Relaxed structures: P63/mmc AgAlO2(10-10) on I-42d AgAlTe2(110)

3 cells of AgAlO2(10-10) on 2 of AgAlTe2(110), with [1-210] along [1-10]; the film is strained by +4.1% and −1.6% in the plane and −0.6% along its normal. The learned potential PET-MAD placed the film on the substrate, for up to three pairs of terminations. DFT then relaxed up to 6 Å on each side of the interface, with the rest of the substrate held and the rest of the film rigid, and the same atoms of each slab alone.

The interface (66 Ag, 66 Al, 96 O and 36 Te atoms), relaxed in r2SCAN+rVV10:
264
Lattice="5.355 7.1874 0 -9.6467 7.1874 0 0 0 53.76" pbc="T T F"
Te 0.201 2.845 7.098
Te -1.945 10.032 7.098
Te -4.881 6.291 7.745
Te 2.62 6.29 7.745
Ag -0.341 0.499 8.366
Al 2.142 3.804 8.359
Ag -2.487 7.686 8.366
Al -0.003 10.992 8.359
Ag -0.656 3.458 9.647
Ag -2.802 10.646 9.647
Te -3.523 2.705 9.835
Te -5.669 9.892 9.835
Al -5.912 7.269 9.923
Al 1.588 7.269 9.923
Te -8.35 6.293 10.07
Te -0.849 6.293 10.07
Al 0 0 12.149
Ag -4.823 3.594 12.149
Ag 2.677 3.594 12.149
Te -4.636 6.362 12.058
Te 2.865 6.362 12.058
Al -2.146 7.187 12.149
Te 0.079 2.622 12.24
Te -2.067 9.81 12.24
Te -0.994 6.216 14.299
Te -3.14 13.403 14.299
Al -1.073 3.594 14.39
Ag -5.896 7.187 14.39
Ag 1.605 7.187 14.39
Al -3.219 10.781 14.39
Te -3.563 2.768 14.481
Te -5.709 9.956 14.481
Te 0.187 2.768 16.54
Te -1.959 9.956 16.54
Ag 0 0 16.631
Al -4.823 3.594 16.631
Al 2.677 3.594 16.631
Ag -2.146 7.187 16.631
Te -4.745 6.216 16.722
Te 2.756 6.216 16.722
Te -5.818 9.81 18.781
Te 1.683 9.81 18.781
Ag -1.073 3.594 18.871
Al -5.896 7.187 18.871
Al 1.605 7.187 18.871
Ag -3.219 10.781 18.871
Te -8.386 6.362 18.962
Te -0.886 6.362 18.962
Te 2.938 6.219 20.927
Al -2.195 7.262 21.049
Te 0.142 2.575 21.094
Ag -4.826 3.692 21.078
Te -4.677 6.458 21.079
Te -2.043 9.864 21.232
Al -4.231 14.312 21.172
Ag -6.825 10.596 21.335
Ag 1.318 7.424 22.766
Al -1.1 3.693 23.122
Te -1.152 6.311 23.246
Te -8.25 6.186 23.286
Te -3.575 2.867 23.456
Al -3.06 10.741 23.499
Te -5.51 9.87 23.696
Ag -5.527 7.039 23.765
Te 0.575 2.923 24.934
Te 2.758 6.57 25.026
Ag 0.037 0.22 25.352
Ag -2.823 7.159 25.36
Al 2.947 4.093 25.633
Te -2.016 9.812 25.771
Al 0.608 10.357 25.805
Ag 0.512 5.444 26.201
Te -5.012 5.789 26.226
O 1.222 9.492 27.251
O -6.241 11.066 27.323
Ag 3.217 7.906 27.379
Ag -0.368 3.015 27.533
O -0.465 6.871 27.518
O -2.049 4.347 27.649
O -4.516 13.636 27.562
O -8.214 8.889 27.666
Al -0.071 8.405 28.431
Al -4.889 12.065 28.43
Al -3.533 3.691 28.478
Al -1.739 5.973 28.468
Al -8.523 7.286 28.486
Al -6.752 9.628 28.468
Ag -5.115 6.634 29.117
Ag -3.362 9.048 29.144
Ag -1.531 11.419 29.127
O -5.023 10.28 29.206
O -3.429 5.416 29.305
O -1.706 7.835 29.301
O -6.778 7.864 29.263
O 0.126 10.181 29.253
O -3.192 12.629 29.265
Ag 2.377 6.629 29.92
Ag -1.197 1.81 29.987
Ag 0.606 4.25 29.986
O 0.744 7.88 29.997
O -5.629 12.568 30.032
O -2.85 3.048 30.058
O -1.028 5.499 30.095
O -9.186 7.763 30.122
O -7.389 10.207 30.078
Al -2.694 4.85 30.92
Al -0.928 7.247 30.906
Al -7.506 8.401 30.911
Al 0.872 9.625 30.893
Al -5.736 10.813 30.89
Al -3.932 13.187 30.905
O -4.316 4.18 31.714
Ag -5.984 5.422 31.666
O -2.542 6.585 31.733
O -7.657 6.656 31.716
Ag -4.218 7.815 31.666
O -0.741 8.976 31.711
O -5.882 9.067 31.699
Ag -2.422 10.216 31.666
O -4.106 11.452 31.694
Ag -0.273 3.021 32.496
O -1.933 4.266 32.526
Ag 1.513 5.428 32.489
O -0.148 6.672 32.52
Ag 3.293 7.806 32.492
O -8.256 8.968 32.531
O 1.635 9.054 32.519
O -6.475 11.369 32.528
O -4.69 13.752 32.528
Al -3.575 3.624 33.353
Al -1.79 6.02 33.353
Al -8.4 7.214 33.352
Al -0.005 8.415 33.353
Al -6.615 9.61 33.352
Al -4.83 12.006 33.352
O -3.427 5.377 34.181
Ag -5.097 6.613 34.188
O -1.642 7.773 34.181
O -6.76 7.859 34.181
Ag -3.312 9.009 34.188
O 0.143 10.169 34.181
O -4.975 10.255 34.181
Ag -1.527 11.404 34.188
O -3.19 12.651 34.181
Ag -1.166 1.822 34.988
O -2.828 3.072 34.995
Ag 0.619 4.218 34.988
O -1.043 5.468 34.995
Ag 2.404 6.613 34.988
O -9.145 7.769 34.993
O 0.742 7.863 34.995
O -7.359 10.165 34.993
O -5.574 12.561 34.993
Al -2.683 4.822 35.822
Al -0.897 7.218 35.822
Al -7.507 8.412 35.821
Al 0.887 9.613 35.822
Al -5.722 10.808 35.821
Al -3.937 13.204 35.821
O -7.653 6.661 36.65
O -5.868 9.057 36.65
O -4.083 11.453 36.65
O -4.32 4.179 36.65
Ag -5.989 5.415 36.657
O -2.535 6.575 36.65
Ag -4.204 7.811 36.657
O -0.75 8.971 36.65
Ag -2.419 10.207 36.657
Ag -0.274 3.02 37.457
O -1.935 4.27 37.464
Ag 1.511 5.415 37.457
O -0.15 6.665 37.464
Ag 3.296 7.811 37.457
O -8.252 8.967 37.462
O 1.635 9.061 37.464
O -6.467 11.363 37.462
O -4.682 13.759 37.462
Al -3.575 3.624 38.292
Al -1.79 6.02 38.292
Al -8.4 7.214 38.29
Al -0.005 8.415 38.292
Al -6.615 9.61 38.29
Al -4.83 12.006 38.29
O -3.427 5.377 39.119
Ag -5.097 6.613 39.126
O -1.642 7.773 39.119
O -6.76 7.859 39.119
Ag -3.312 9.009 39.126
O 0.143 10.169 39.119
O -4.975 10.255 39.119
Ag -1.527 11.404 39.126
O -3.19 12.651 39.119
Ag -1.166 1.822 39.926
O -2.828 3.072 39.933
Ag 0.619 4.218 39.926
O -1.043 5.468 39.933
Ag 2.404 6.613 39.926
O -9.145 7.769 39.932
O 0.742 7.863 39.933
O -7.359 10.165 39.932
O -5.574 12.561 39.932
Al -2.683 4.822 40.761
Al -0.897 7.218 40.761
Al -7.507 8.412 40.76
Al 0.887 9.613 40.761
Al -5.722 10.808 40.76
Al -3.937 13.204 40.76
O -4.312 4.173 41.579
Ag -5.987 5.419 41.603
O -2.527 6.569 41.579
O -7.662 6.665 41.579
Ag -4.202 7.815 41.603
O -0.742 8.965 41.579
O -5.876 9.061 41.579
Ag -2.417 10.211 41.603
O -4.091 11.457 41.579
Ag -0.272 3.023 42.42
O -1.926 4.258 42.403
Ag 1.513 5.419 42.42
O -0.141 6.654 42.403
Ag 3.298 7.815 42.42
O -8.263 8.976 42.401
O 1.644 9.05 42.403
O -6.478 11.372 42.401
O -4.693 13.768 42.401
Al -3.556 3.608 43.223
Al -1.771 6.004 43.223
Al -8.421 7.229 43.222
Al 0.014 8.4 43.223
Al -6.636 9.625 43.222
Al -4.851 12.021 43.222
O -3.434 5.381 43.983
O -1.649 7.777 43.983
O -6.757 7.853 43.983
O -4.972 10.249 43.983
O 0.136 10.173 43.983
O -3.187 12.645 43.983
Ag -5.095 6.618 44.08
Ag -3.31 9.014 44.08
Ag -1.525 11.409 44.08
Ag -1.165 1.828 44.924
O -2.842 3.077 44.936
Ag 0.62 4.223 44.924
O -1.057 5.473 44.936
Ag 2.405 6.619 44.924
O -9.134 7.763 44.934
O 0.728 7.868 44.936
O -7.349 10.159 44.934
O -5.564 12.555 44.934
Al -2.856 4.951 45.667
Al -1.071 7.347 45.667
Al -7.337 8.284 45.665
Al 0.714 9.743 45.667
Al -5.552 10.68 45.665
Al -3.767 13.075 45.665
O -4.308 4.168 46.496
O -2.523 6.564 46.496
O -7.671 6.67 46.494
O -0.738 8.96 46.496
O -5.886 9.065 46.494
O -4.101 11.461 46.494
Ag -5.987 5.422 46.667
Ag -4.202 7.818 46.667
Ag -2.417 10.213 46.667

The strained slab of P63/mmc AgAlO2(10-10) alone (48 Ag, 48 Al and 96 O atoms), relaxed in r2SCAN+rVV10:
192
Lattice="5.355 7.1874 0 -9.6467 7.1874 0 0 0 33.6" pbc="T T F"
Ag -0.27 3.024 7.204
Ag 1.515 5.42 7.204
Ag 3.3 7.816 7.204
O -1.949 4.276 7.365
O -0.164 6.672 7.365
O -8.238 8.959 7.364
O 1.621 9.068 7.365
O -6.452 11.354 7.364
O -4.668 13.751 7.364
Al -3.401 3.495 8.195
Al -1.616 5.891 8.195
Al -8.571 7.344 8.194
Al 0.169 8.287 8.195
Al -6.786 9.739 8.194
Al -5 12.136 8.194
O -3.42 5.372 8.918
Ag -5.093 6.617 8.928
O -1.635 7.768 8.918
O -6.767 7.862 8.916
Ag -3.308 9.013 8.928
O 0.151 10.164 8.918
O -4.982 10.258 8.916
Ag -1.523 11.409 8.928
O -3.196 12.654 8.917
Ag -1.162 1.825 9.778
Ag 0.623 4.221 9.778
Ag 2.407 6.617 9.778
O -2.821 3.063 9.866
O -1.036 5.459 9.866
O -9.15 7.775 9.865
O 0.749 7.855 9.866
O -7.365 10.171 9.864
O -5.58 12.567 9.865
Al -2.703 4.838 10.635
Al -0.918 7.234 10.635
Al -7.483 8.396 10.633
Al 0.867 9.63 10.635
Al -5.698 10.792 10.633
Al -3.913 13.188 10.634
O -4.329 4.187 11.447
Ag -5.986 5.418 11.44
O -2.544 6.583 11.447
O -7.641 6.651 11.445
Ag -4.201 7.814 11.44
O -5.857 9.047 11.445
O -0.759 8.979 11.447
Ag -2.416 10.21 11.44
O -4.072 11.443 11.446
Ag -0.27 3.022 12.256
O -1.942 4.272 12.272
Ag 1.515 5.418 12.256
O -0.157 6.668 12.272
Ag 3.3 7.814 12.256
O -8.243 8.962 12.271
O 1.628 9.063 12.272
O -6.458 11.358 12.271
O -4.674 13.754 12.271
Al -3.573 3.624 13.097
Al -1.788 6.02 13.097
Al -8.398 7.214 13.095
Al -0.003 8.415 13.097
Al -6.613 9.61 13.095
Al -4.828 12.006 13.095
O -3.425 5.377 13.925
Ag -5.095 6.613 13.931
O -1.641 7.773 13.925
O -6.758 7.859 13.924
Ag -3.31 9.009 13.931
O 0.145 10.169 13.925
O -4.973 10.255 13.924
Ag -1.525 11.404 13.931
O -3.188 12.651 13.924
Ag -1.165 1.822 14.731
O -2.826 3.072 14.738
Ag 0.621 4.218 14.731
O -1.041 5.468 14.738
Ag 2.405 6.613 14.731
O -9.143 7.769 14.737
O 0.744 7.863 14.738
O -7.358 10.165 14.737
O -5.573 12.561 14.737
Al -2.681 4.822 15.566
Al -0.896 7.218 15.566
Al -7.505 8.412 15.565
Al 0.889 9.613 15.566
Al -5.72 10.808 15.565
Al -3.935 13.204 15.565
O -4.318 4.179 16.394
Ag -5.987 5.415 16.401
O -2.533 6.575 16.394
O -7.651 6.661 16.394
Ag -4.202 7.811 16.401
O -0.748 8.971 16.394
O -5.866 9.057 16.394
Ag -2.417 10.207 16.401
O -4.081 11.453 16.394
Ag -0.272 3.02 17.201
O -1.933 4.27 17.208
Ag 1.513 5.415 17.201
O -0.148 6.665 17.208
Ag 3.298 7.811 17.201
O -8.25 8.967 17.206
O 1.637 9.061 17.208
O -6.465 11.363 17.206
O -4.68 13.759 17.206
Al -3.573 3.624 18.035
Al -1.788 6.02 18.035
Al -8.398 7.214 18.034
Al -0.003 8.415 18.035
Al -6.613 9.61 18.034
Al -4.828 12.006 18.034
O -3.425 5.377 18.863
Ag -5.095 6.613 18.87
O -1.641 7.773 18.863
O -6.758 7.859 18.863
Ag -3.31 9.009 18.87
O 0.145 10.169 18.863
O -4.973 10.255 18.863
Ag -1.525 11.404 18.87
O -3.188 12.651 18.863
Ag -1.165 1.822 19.67
O -2.826 3.072 19.677
Ag 0.621 4.218 19.67
O -1.041 5.468 19.677
Ag 2.405 6.613 19.67
O -9.143 7.769 19.675
O 0.744 7.863 19.677
O -7.358 10.165 19.675
O -5.573 12.561 19.675
Al -2.681 4.822 20.505
Al -0.896 7.218 20.505
Al -7.505 8.412 20.503
Al 0.889 9.613 20.505
Al -5.72 10.808 20.503
Al -3.935 13.204 20.503
O -4.31 4.173 21.323
Ag -5.985 5.419 21.347
O -2.525 6.569 21.323
O -7.66 6.665 21.323
Ag -4.2 7.815 21.347
O -0.74 8.965 21.323
O -5.875 9.061 21.323
Ag -2.415 10.211 21.347
O -4.09 11.457 21.323
O -1.925 4.258 22.147
O -0.139 6.654 22.147
O -8.261 8.976 22.145
O 1.646 9.05 22.147
O -6.476 11.372 22.145
O -4.691 13.768 22.145
Ag -0.27 3.023 22.164
Ag 1.515 5.419 22.164
Ag 3.3 7.815 22.164
Al -3.554 3.608 22.967
Al -1.769 6.004 22.967
Al -8.419 7.229 22.965
Al 0.016 8.4 22.967
Al -6.634 9.625 22.965
Al -4.849 12.021 22.965
O -3.432 5.381 23.727
O -1.647 7.777 23.727
O -6.755 7.853 23.727
O -4.97 10.249 23.727
O 0.138 10.173 23.727
O -3.185 12.645 23.727
Ag -5.093 6.618 23.823
Ag -3.308 9.014 23.823
Ag -1.523 11.409 23.823
Ag -1.163 1.828 24.667
O -2.84 3.077 24.679
Ag 0.622 4.223 24.667
O -1.055 5.473 24.679
Ag 2.407 6.619 24.667
O -9.132 7.763 24.678
O 0.73 7.869 24.679
O -7.347 10.159 24.678
O -5.562 12.555 24.678
Al -2.854 4.951 25.41
Al -1.069 7.347 25.41
Al -7.335 8.284 25.409
Al 0.716 9.743 25.41
Al -5.55 10.68 25.409
Al -3.765 13.075 25.409
O -4.306 4.168 26.239
O -2.521 6.564 26.239
O -7.669 6.67 26.238
O -0.736 8.96 26.239
O -5.884 9.065 26.238
O -4.099 11.461 26.238
Ag -5.985 5.422 26.411
Ag -4.2 7.818 26.411
Ag -2.415 10.213 26.411
